Relaxed structures: LiTiNO

One point defect at a time was put into LiTiNO: Li vacancy; O vacancy. The perfect cell has 32 atoms. Its lattice was held, and the atoms relaxed.

LiTiNO (Pmmn), relaxed in r2SCAN:
{"group": "Pmmn", "origin": 2, "cell": {"a": 2.962, "b": 4.058, "c": 6.041}, "sites": [["Li", "2a", 0.25, 0.25, 0.8897], ["N", "2b", 0.25, 0.75, 0.3987], ["O", "2b", 0.25, 0.75, 0.8539], ["Ti", "2a", 0.25, 0.25, 0.3662]]}

LiTiNO (Pmmn), relaxed in r2SCAN+rVV10:
{"group": "Pmmn", "origin": 2, "cell": {"a": 2.955, "b": 4.053, "c": 6.011}, "sites": [["Li", "2a", 0.25, 0.25, 0.8895], ["N", "2b", 0.25, 0.75, 0.3978], ["O", "2b", 0.25, 0.75, 0.8553], ["Ti", "2a", 0.25, 0.25, 0.3656]]}

A neutral Li vacancy in LiTiNO (Pmmn), 32-atom cell, relaxed in r2SCAN:
{"group": "Fmm2", "cell": {"a": 8.117, "b": 11.848, "c": 12.083}, "sites": [["Li", "4a", 0, 0, 0.4437], ["Li", "8c", 0, 0.246, 0.9463], ["Li", "16e", 0.2481, 0.1228, 0.0534], ["N", "8b", 0.25, 0.25, 0.2003], ["N", "8c", 0, 0.125, 0.3005], ["N", "8c", 0, 0.1256, 0.7995], ["N", "8d", 0.25, 0, 0.6987], ["O", "8b", 0.25, 0.25, 0.4276], ["O", "8c", 0, 0.1245, 0.5731], ["O", "8c", 0, 0.128, 0.0761], ["O", "8d", 0.2401, 0, 0.4255], ["Ti", "4a", 0, 0, 0.1765], ["Ti", "4a", 0, 0, 0.6818], ["Ti", "8c", 0, 0.2497, 0.1836], ["Ti", "16e", 0.2486, 0.1234, 0.8197]]}

A neutral Li vacancy in LiTiNO (Pmmn), 32-atom cell, relaxed in PBEsol:
{"group": "Fmm2", "cell": {"a": 8.093, "b": 11.788, "c": 12.02}, "sites": [["Li", "4a", 0, 0, 0.4425], ["Li", "8c", 0, 0.2463, 0.9449], ["Li", "16e", 0.2481, 0.1229, 0.0545], ["N", "8b", 0.25, 0.25, 0.1995], ["N", "8c", 0, 0.1249, 0.3013], ["N", "8c", 0, 0.1255, 0.8001], ["N", "8d", 0.25, 0, 0.6981], ["O", "8b", 0.25, 0.25, 0.4274], ["O", "8c", 0, 0.1246, 0.5731], ["O", "8c", 0, 0.1278, 0.076], ["O", "8d", 0.241, 0, 0.4254], ["Ti", "4a", 0, 0, 0.1772], ["Ti", "4a", 0, 0, 0.6824], ["Ti", "8c", 0, 0.2498, 0.1835], ["Ti", "16e", 0.2487, 0.1235, 0.8194]]}

A neutral Li vacancy in LiTiNO (Pmmn), 32-atom cell, relaxed in r2SCAN+rVV10:
{"group": "Fmm2", "cell": {"a": 8.106, "b": 11.821, "c": 12.021}, "sites": [["Li", "4a", 0, 0, 0.4436], ["Li", "8c", 0, 0.2463, 0.9461], ["Li", "16e", 0.2481, 0.1229, 0.0536], ["N", "8b", 0.25, 0.25, 0.1998], ["N", "8c", 0, 0.1249, 0.3009], ["N", "8c", 0, 0.1256, 0.7999], ["N", "8d", 0.2499, 0, 0.6983], ["O", "8b", 0.25, 0.25, 0.4282], ["O", "8c", 0, 0.1246, 0.5724], ["O", "8c", 0, 0.128, 0.0752], ["O", "8d", 0.2404, 0, 0.4263], ["Ti", "4a", 0, 0, 0.176], ["Ti", "4a", 0, 0, 0.6816], ["Ti", "8c", 0, 0.2497, 0.1833], ["Ti", "16e", 0.2485, 0.1234, 0.82]]}

A neutral O vacancy in LiTiNO (Pmmn), 32-atom cell, spin-polarized, relaxed in r2SCAN:
{"group": "Fmm2", "cell": {"a": 8.117, "b": 11.848, "c": 12.083}, "sites": [["Li", "8b", 0.25, 0.25, 0.192], ["Li", "8c", 0, 0.1234, 0.3027], ["Li", "8c", 0, 0.1376, 0.8111], ["Li", "8d", 0.2366, 0, 0.1962], ["N", "4a", 0, 0, 0.4504], ["N", "4a", 0, 0, 0.9494], ["N", "8c", 0, 0.2496, 0.9471], ["N", "16e", 0.2487, 0.1233, 0.5546], ["O", "4a", 0, 0, 0.1799], ["O", "8c", 0, 0.2486, 0.6761], ["O", "16e", 0.2477, 0.1247, 0.8227], ["Ti", "8b", 0.25, 0.25, 0.432], ["Ti", "8c", 0, 0.1235, 0.0659], ["Ti", "8c", 0, 0.1334, 0.5568], ["Ti", "8d", 0.2499, 0, 0.437]]}

A neutral O vacancy in LiTiNO (Pmmn), 32-atom cell, spin-polarized, relaxed in PBEsol:
{"group": "Fmm2", "cell": {"a": 8.093, "b": 11.788, "c": 12.02}, "sites": [["Li", "8b", 0.25, 0.25, 0.1912], ["Li", "8c", 0, 0.1239, 0.3034], ["Li", "8c", 0, 0.1384, 0.8134], ["Li", "8d", 0.2334, 0, 0.197], ["N", "4a", 0, 0, 0.4496], ["N", "4a", 0, 0, 0.9484], ["N", "8c", 0, 0.2497, 0.9453], ["N", "16e", 0.2478, 0.1234, 0.5559], ["O", "4a", 0, 0, 0.1804], ["O", "8c", 0, 0.2481, 0.6755], ["O", "16e", 0.2467, 0.1242, 0.8223], ["Ti", "8b", 0.25, 0.25, 0.4328], ["Ti", "8c", 0, 0.1229, 0.0654], ["Ti", "8c", 0, 0.1352, 0.5545], ["Ti", "8d", 0.2496, 0, 0.4375]]}

A neutral O vacancy in LiTiNO (Pmmn), 32-atom cell, spin-polarized, relaxed in r2SCAN+rVV10:
{"group": "Fmm2", "cell": {"a": 8.106, "b": 11.821, "c": 12.021}, "sites": [["Li", "8b", 0.25, 0.25, 0.1924], ["Li", "8c", 0, 0.1235, 0.303], ["Li", "8c", 0, 0.1371, 0.8109], ["Li", "8d", 0.2371, 0, 0.1961], ["N", "4a", 0, 0, 0.4498], ["N", "4a", 0, 0, 0.9488], ["N", "8c", 0, 0.2497, 0.9468], ["N", "16e", 0.2487, 0.1233, 0.555], ["O", "4a", 0, 0, 0.1804], ["O", "8c", 0, 0.2487, 0.6767], ["O", "16e", 0.2477, 0.1247, 0.822], ["Ti", "8b", 0.25, 0.25, 0.432], ["Ti", "8c", 0, 0.1236, 0.0663], ["Ti", "8c", 0, 0.1331, 0.5572], ["Ti", "8d", 0.25, 0, 0.4365]]}
